Relaxed point defects in Mn5GeB2 (I4/mcm)

Each is one defect in a periodic cell, named by the atoms that it adds and removes. Nearby atoms may have rearranged, and its site needn't be the most stable one. Unless it was free, the lattice is the bulk crystal's, which may come from another functional.

One interstitial H atom (B4Ge2HMn10, net moment 21.3 μB), relaxed in r2SCAN with the lattice free:
17
Lattice="-5.6654 0 0 0 -5.6654 0 2.8327 2.8327 5.3587" pbc="T T T"
Mn -0.012 -5.661 0.006
B -2.172 -4.989 0.006
B -5.005 -3.5 0.007
Mn -2.845 -2.828 0.006
B -0.684 -2.156 0.007
B -3.517 -0.668 0.006
Mn -3.804 -4.701 1.436
Mn -0.968 -3.784 1.41
Mn -4.721 -1.872 1.41
Mn -1.885 -0.955 1.436
Ge -2.845 -2.828 2.686
H -2.845 0.004 2.686
Ge -0.012 0.004 2.686
Mn 1.861 -0.955 3.935
Mn -1.885 0.964 3.935
Mn -0.968 -1.872 3.962
Mn 0.944 1.881 3.962
